Relaxed structures: Fd-3m CoAl2O4(100) on F-43m GaAs(100)

1 cell of CoAl2O4(100) on 2 of GaAs(100), with [01-1] along [001]; the film is strained by −1.0% and −1.0% in the plane and +1.1% along its normal. The learned potential PET-MAD placed the film on the substrate, for up to three pairs of terminations. DFT then relaxed up to 6 Å on each side of the interface, with the rest of the substrate held and the rest of the film rigid, and the same atoms of each slab alone.

The interface (18 Al, 16 As, 9 Co, 16 Ga and 36 O atoms), relaxed in r2SCAN+rVV10:
95
Lattice="3.9949 3.9949 0 -3.9949 3.9949 0 0 0 53.76" pbc="T T F"
Ga -3.994 3.994 6.757
As -0.006 2.286 6.852
As -0.003 5.702 6.852
Ga 1.994 1.995 8.36
Ga 1.993 5.991 8.359
As -2 3.992 9.807
As 1.999 3.991 9.806
Ga 0 0 11.215
Ga 0 3.995 11.215
As 0 1.998 12.627
As 0 5.992 12.627
Ga -1.998 1.998 14.039
Ga 1.998 1.998 14.039
As -1.998 3.995 15.452
As 1.997 3.995 15.452
Ga 0 0 16.864
Ga 0 3.995 16.864
As 0 1.998 18.277
As 0 5.992 18.277
Ga -1.998 1.998 19.689
Ga 1.998 1.998 19.689
As -1.998 3.995 21.102
As 1.997 3.995 21.102
Ga 0.004 3.996 22.492
Ga -0.005 7.982 22.529
As -0.011 2.022 23.908
As -0.031 5.96 23.925
Ga -2.014 2.023 25.301
Ga 1.963 2.045 25.348
As 2.352 4.068 26.718
As -2.172 3.958 26.82
Ga 0.105 4.046 27.517
O -0.151 5.788 28.28
Al 2.129 2.14 28.395
O 0.349 2.354 28.434
Co -3.021 3.118 29.128
O 2.104 2.469 30.188
Al 0.126 2.352 30.264
O 0.046 0.398 30.4
O -1.763 2.207 30.407
O 0.366 4.159 30.368
Al 2.136 4.311 30.53
Co -0.76 5.329 31.32
O 0.082 2.201 32.209
O 2.331 4.45 32.328
Al 0.227 0.34 32.366
Al -1.79 2.36 32.383
O -1.891 4.243 32.493
O 0.32 6.447 32.508
Co 1.166 3.305 33.394
O -1.88 2.467 34.286
O -3.682 4.236 34.286
Al -1.782 4.349 34.417
Al 0.215 6.347 34.416
O 0.118 4.465 34.546
O -1.685 6.233 34.547
Co -0.784 1.353 35.436
O -1.668 4.447 36.326
O 0.1 6.25 36.325
Al 2.212 2.352 36.456
Al 0.214 4.349 36.456
O 0.329 2.449 36.585
O 2.097 4.252 36.586
Co -2.782 3.349 37.475
O 2.115 2.467 38.364
O 0.313 4.236 38.365
Al 0.215 2.352 38.494
Al 2.212 4.349 38.495
O 0.118 0.47 38.625
O -1.685 2.238 38.625
Co -0.784 5.348 39.514
O 0.1 2.255 40.404
O 2.327 4.447 40.404
Al 0.214 0.354 40.534
Al -1.783 2.352 40.534
O -1.898 4.252 40.665
O 0.329 6.444 40.664
Co 1.262 3.3 41.537
O -1.877 2.46 42.443
O -3.68 4.244 42.458
Al -1.814 4.356 42.582
O 0.071 4.392 42.614
Al 0.217 6.327 42.556
O -1.665 6.217 42.733
Co -0.656 1.483 43.589
Al 0.237 4.253 44.422
O 0.198 6.143 44.39
O 2.082 4.349 44.657
O -1.631 4.423 44.658
Al 2.352 2.368 44.776
O 0.48 2.49 44.816
Co -2.803 3.106 45.815
Al 2.627 4.651 46.343
O -0.82 7.04 46.477
O -1.805 2.1 47.019

The strained slab of Fd-3m CoAl2O4(100) alone (18 Al, 9 Co and 36 O atoms), relaxed in r2SCAN+rVV10:
63
Lattice="3.9949 3.9949 0 -3.9949 3.9949 0 0 0 33.6" pbc="T T F"
O -0.024 6.357 7.298
O 0.89 1.382 7.803
Al -1.474 5.865 7.953
Co -3.017 3.419 8.428
O 0.346 4.067 9.437
Al 0.207 2.207 9.494
O -1.733 2.19 9.623
O 2.191 2.472 9.617
Al 2.105 4.317 9.842
O 0.001 0.364 9.876
Co -0.662 5.217 10.664
O 0.067 2.223 11.526
Al 0.184 0.345 11.714
Al -1.792 2.375 11.68
O 2.248 4.485 11.652
O -1.898 4.243 11.814
O 0.308 6.438 11.835
Co 1.147 3.295 12.726
O -1.889 2.462 13.613
O -3.691 4.231 13.613
Al -1.791 4.345 13.743
Al 0.206 6.342 13.743
O 0.109 4.46 13.873
O -1.694 6.229 13.873
Co -0.793 1.348 14.762
O -1.677 4.442 15.653
O 0.091 6.245 15.652
Al 2.203 2.348 15.782
Al 0.205 4.344 15.782
O 0.32 2.444 15.912
O 2.088 4.247 15.913
Co -2.791 3.345 16.802
O 2.106 2.462 17.691
O 0.304 4.231 17.691
Al 0.206 2.347 17.821
Al 2.204 4.345 17.822
O 0.109 0.465 17.951
O -1.694 2.234 17.951
Co -0.793 5.343 18.841
O 0.091 2.25 19.73
O 2.318 4.442 19.731
Al 0.205 0.349 19.86
Al -1.792 2.348 19.861
O -1.907 4.247 19.991
O 0.32 6.439 19.99
Co 1.253 3.296 20.863
O -1.886 2.455 21.77
O -3.689 4.239 21.785
Al -1.822 4.351 21.909
O 0.062 4.388 21.94
Al 0.208 6.322 21.882
O -1.674 6.213 22.059
Co -0.665 1.478 22.916
Al 0.229 4.248 23.749
O 0.189 6.138 23.717
O 2.073 4.344 23.984
O -1.64 4.419 23.984
Al 2.343 2.364 24.102
O 0.471 2.485 24.142
Co -2.812 3.102 25.141
Al 2.618 4.646 25.669
O -0.829 7.035 25.804
O -1.814 2.095 26.346

The interface (18 Al, 16 As, 9 Co, 16 Ga and 36 O atoms), relaxed in r2SCAN+rVV10:
95
Lattice="3.9949 3.9949 0 -3.9949 3.9949 0 0 0 56" pbc="T T F"
As 0.002 5.972 6.972
Ga -1.498 5.989 8.757
Ga 1.494 5.989 8.764
As -1.999 3.994 10.084
As 1.998 3.991 10.085
Ga 0 0.022 11.517
Ga -0.001 3.974 11.516
As 0 1.998 12.932
As 0 5.992 12.932
Ga -1.998 1.998 14.344
Ga 1.998 1.998 14.344
As -1.998 3.995 15.757
As 1.997 3.995 15.757
Ga 0 0 17.169
Ga 0 3.995 17.169
As 0 1.998 18.581
As 0 5.992 18.581
Ga -1.998 1.998 19.994
Ga 1.998 1.998 19.994
As -1.998 3.995 21.406
As 1.997 3.995 21.406
Ga 0 0 22.819
Ga 0 3.995 22.819
As -0.031 2 24.215
As 0.02 5.988 24.239
Ga 1.975 2.062 25.58
Ga 2.007 5.911 25.693
As -1.977 4.038 26.912
As 2.078 3.918 27.178
Ga -0.077 3.981 28.389
Ga -3.755 4.222 28.526
As -0.383 2.08 29.755
O -0.187 5.267 29.785
O -2.916 3.694 30.174
Al 1.267 6.008 30.375
Co -1.575 4.731 31.136
O 1.496 5.561 32.114
Al -0.504 1.679 32.319
O 3.221 3.869 32.311
O 1.387 1.821 32.488
O -0.448 3.622 32.469
Al 1.455 3.712 32.529
Co 0.365 6.712 33.315
O -0.471 1.816 34.242
O 1.284 3.59 34.344
Al 1.419 1.681 34.409
Al -0.61 3.693 34.392
O -2.493 3.783 34.517
O -0.686 5.584 34.535
Co 2.439 4.716 35.43
O 1.518 1.585 36.312
O -0.709 3.778 36.312
Al -2.592 3.679 36.442
Al -0.595 5.677 36.443
O 3.515 3.583 36.572
O 1.289 5.775 36.573
Co 0.404 2.681 37.462
O -2.69 3.565 38.351
O -0.497 5.792 38.352
Al 3.4 3.679 38.482
Al 1.403 5.677 38.482
O -0.692 1.567 38.612
O 1.5 3.794 38.611
Co -1.595 4.678 39.501
O 3.286 3.778 40.391
O 1.518 5.58 40.391
Al -0.595 1.682 40.521
Al 1.403 3.679 40.52
O 1.289 1.78 40.651
O -0.48 3.583 40.651
Co 0.404 6.676 41.54
O -0.497 1.796 42.43
O 1.305 3.565 42.43
Al 1.403 1.682 42.56
Al -0.595 3.679 42.56
O -2.495 3.794 42.69
O -0.692 5.562 42.691
Co 2.351 4.728 43.564
O 1.511 1.595 44.469
O -0.7 3.78 44.482
O 3.442 3.539 44.64
Al -2.611 3.687 44.583
Al -0.586 5.647 44.61
O 1.278 5.798 44.76
Co 0.536 2.813 45.618
O -2.797 3.669 46.418
Al 3.303 3.703 46.451
O -0.594 1.554 46.688
O -0.517 5.831 46.684
O 1.543 3.951 46.843
Al 1.422 5.821 46.797
Co -1.835 4.653 47.852
Al -0.289 2.101 48.37
O -1.894 2.664 48.502
O 1.156 1.667 49.047

The strained slab of Fd-3m CoAl2O4(100) alone (18 Al, 9 Co and 36 O atoms), relaxed in r2SCAN+rVV10:
63
Lattice="3.9949 3.9949 0 -3.9949 3.9949 0 0 0 33.6" pbc="T T F"
O -2.571 3.454 7.297
O 0.445 4.368 7.801
Al 0.932 6 7.952
Co -1.513 4.455 8.427
O 3.13 3.823 9.435
Al 1.27 3.684 9.492
O 1.253 1.744 9.621
O 1.535 5.668 9.615
Al -0.614 1.587 9.84
O -0.572 3.477 9.874
Co 0.285 6.81 10.662
O 1.286 3.544 11.524
O -0.446 1.73 11.65
Al 1.439 1.685 11.677
Al -0.592 3.661 11.712
O -2.488 3.785 11.833
O -0.688 5.574 11.812
Co 2.358 4.624 12.724
O 1.526 1.588 13.611
O -0.701 3.781 13.611
Al -2.584 3.682 13.74
Al -0.587 5.68 13.741
O 3.523 3.586 13.871
O 1.297 5.778 13.871
Co 0.412 2.683 14.76
O -2.681 3.568 15.65
O -0.489 5.794 15.651
Al 3.408 3.682 15.78
Al 1.411 5.68 15.78
O -0.684 1.57 15.911
O 1.508 3.797 15.91
Co -1.587 4.681 16.8
O 3.294 3.781 17.689
O 1.526 5.583 17.689
Al -0.587 1.685 17.82
Al 1.411 3.682 17.819
O 1.297 1.783 17.949
O -0.471 3.586 17.949
Co 0.412 6.678 18.838
O -0.489 1.799 19.729
O 1.314 3.568 19.728
Al 1.411 1.685 19.858
Al -0.587 3.682 19.858
O -2.487 3.797 19.988
O -0.684 5.565 19.989
Co 2.36 4.731 20.862
O 1.519 1.598 21.768
O -0.691 3.783 21.781
O 3.451 3.542 21.938
Al -2.603 3.69 21.881
Al -0.578 5.65 21.908
O 1.286 5.801 22.059
Co 0.544 2.816 22.916
O -2.789 3.672 23.716
Al 3.311 3.706 23.75
O -0.586 1.557 23.986
O -0.509 5.834 23.983
O 1.551 3.954 24.141
Al 1.43 5.824 24.095
Co -1.826 4.656 25.15
Al -0.281 2.104 25.669
O -1.886 2.667 25.8
O 1.164 1.67 26.345

The interface (18 Al, 16 As, 9 Co, 16 Ga and 36 O atoms), relaxed in r2SCAN+rVV10:
95
Lattice="3.9949 3.9949 0 -3.9949 3.9949 0 0 0 56" pbc="T T F"
Ga -3.994 3.994 7.416
As -0.006 2.286 7.511
As -0.003 5.702 7.511
Ga 1.994 1.995 9.019
Ga 1.993 5.991 9.018
As -2 3.992 10.466
As 1.999 3.991 10.465
Ga 0 0 11.874
Ga 0 3.995 11.874
As 0 1.998 13.286
As 0 5.992 13.286
Ga -1.998 1.998 14.698
Ga 1.998 1.998 14.698
As -1.998 3.995 16.111
As 1.997 3.995 16.111
Ga 0 0 17.523
Ga 0 3.995 17.523
As 0 1.998 18.936
As 0 5.992 18.936
Ga -1.998 1.998 20.348
Ga 1.998 1.998 20.348
As -1.998 3.995 21.761
As 1.997 3.995 21.761
Ga -0.004 0.02 23.199
Ga 0 3.985 23.165
As -0.015 2.029 24.616
As 0.027 5.972 24.567
Ga -1.963 5.856 25.968
Ga -2.029 2.037 26.072
As 2.132 3.905 27.425
As -2.374 4.03 27.501
Ga -0.139 3.811 28.222
O -0.627 2.361 29.563
Al 2.228 5.048 29.651
O 0.48 4.925 29.783
Co -0.414 3.688 30.923
O 2.712 4.52 31.476
O 0.433 6.882 31.887
Al 0.569 0.676 31.991
O 0.74 2.555 32.04
Al 2.643 2.692 32.009
O -1.545 4.818 32.017
Co 1.598 5.669 32.774
O 0.681 0.822 33.853
O 2.47 2.587 33.857
Al 0.58 2.703 33.951
O -1.314 2.784 34.048
O 0.493 4.587 34.049
Al -1.407 4.676 33.951
Co 3.59 3.688 34.988
O 0.474 2.785 35.853
O -1.294 4.587 35.853
Al -1.409 2.687 35.983
Al 0.588 4.685 35.984
O 2.472 4.783 36.114
O 0.703 6.586 36.113
Co 1.587 1.688 37.003
O -1.507 2.573 37.892
O 0.685 4.799 37.893
Al 2.586 4.684 38.023
Al 0.588 6.682 38.022
O 0.491 0.575 38.153
O 2.683 2.802 38.152
Co -0.412 3.686 39.042
O 2.701 4.587 39.931
O 0.474 6.78 39.932
Al 0.588 0.69 40.062
Al 2.586 2.687 40.061
O 0.703 2.591 40.191
O -1.523 4.783 40.192
Co 1.587 5.683 41.081
O 0.685 0.804 41.971
O 2.488 2.573 41.971
Al 0.588 2.687 42.101
Al -1.409 4.684 42.101
O -1.312 2.802 42.23
O 0.491 4.57 42.231
Co 3.534 3.736 43.105
O 0.484 2.788 44.023
O -1.301 4.598 44.01
Al -1.428 2.694 44.124
Al 0.597 4.655 44.151
O 0.63 6.542 44.181
O 2.461 4.806 44.301
Co 1.718 1.82 45.159
O -1.614 2.676 45.959
Al 0.491 6.705 45.992
O -3.406 4.557 46.228
O 0.666 4.838 46.225
Al 2.605 4.828 46.338
O 2.726 2.959 46.383
Co -0.652 3.661 47.392
Al 0.894 1.109 47.911
O -0.711 1.672 48.043
O -1.657 4.67 48.588
